Relaxed surfaces of SeIn2Te (P-3m1)

Miller indices refer to the conventional cell with roughly a = 4.2 Å, c = 17.2 Å. A slab's termination, or an adsorbate's site, needn't be the most stable one. Unless it was free, the lattice is the bulk crystal's, which may come from another functional.

A (0001) slab (4 In, 2 Se and 2 Te atoms), relaxed in r2SCAN+rVV10:
8
Lattice="4.1682 0 0 -2.0841 3.6098 0 0 0 28.5975" pbc="T T F"
Se 0 2.407 7.164
In 2.084 1.203 8.348
In 2.084 1.203 11.131
Te 0 2.407 12.588
Te 2.084 1.203 16.009
In 0 2.407 17.467
In 0 2.407 20.25
Se 2.084 1.203 21.434

A (0001) slab with CO added as an adsorbate (1 C, 12 In, 1 O, 6 Se and 6 Te atoms), relaxed in r2SCAN+rVV10 with the first 12 atoms held:
26
Lattice="0 7.2196 0 -6.2523 3.6098 0 0 0 28.5975" pbc="T T F"
Se -4.168 2.407 5.914
Se 0 2.407 5.914
Se -2.084 6.016 5.914
In -2.084 1.203 7.098
In -4.168 4.813 7.098
In 0 4.813 7.098
In -2.084 1.203 9.881
In -4.168 4.813 9.881
In 0 4.813 9.881
Te -4.168 2.407 11.338
Te 0 2.407 11.338
Te -2.084 6.016 11.338
Te -2.083 1.202 14.763
Te -4.164 4.811 14.756
Te -6.251 8.423 14.763
In -4.167 2.407 16.222
In -6.247 6.013 16.216
In -2.084 6.015 16.222
In -4.168 2.411 19.006
In -6.251 6.015 18.999
In -2.088 6.014 19.006
Se -2.082 1.205 20.18
Se -4.173 4.816 20.19
Se 0 4.811 20.18
C -4.007 4.816 24.736
O -3.193 4.346 25.357
